Relaxed surfaces of YBi3Te6 (R-3m)

Miller indices refer to the conventional cell with roughly a = 8.8 Å, c = 30.9 Å. A slab's termination, or an adsorbate's site, needn't be the most stable one. Unless it was free, the lattice is the bulk crystal's, which may come from another functional.

A (0001) slab (6 Bi, 12 Te and 2 Y atoms), relaxed in r2SCAN+rVV10:
20
Lattice="8.7586 0 0 -4.3793 7.5852 0 0 0 22.8844" pbc="T T F"
Te 0 0 7.663
Te 4.379 0.062 7.741
Te 2.244 3.761 7.741
Te 6.515 3.761 7.741
Bi 0 2.557 9.341
Bi -2.165 6.306 9.341
Bi 2.165 6.306 9.341
Y 4.379 2.528 9.586
Te 2.19 1.264 11.442
Te 6.569 1.264 11.442
Te 0 5.057 11.442
Te 4.379 5.057 11.442
Y 0 0 13.299
Bi -2.165 3.807 13.543
Bi 2.165 3.807 13.543
Bi 0 7.556 13.543
Te 0 2.466 15.144
Te -2.244 6.352 15.144
Te 2.244 6.352 15.144
Te 4.379 2.528 15.222
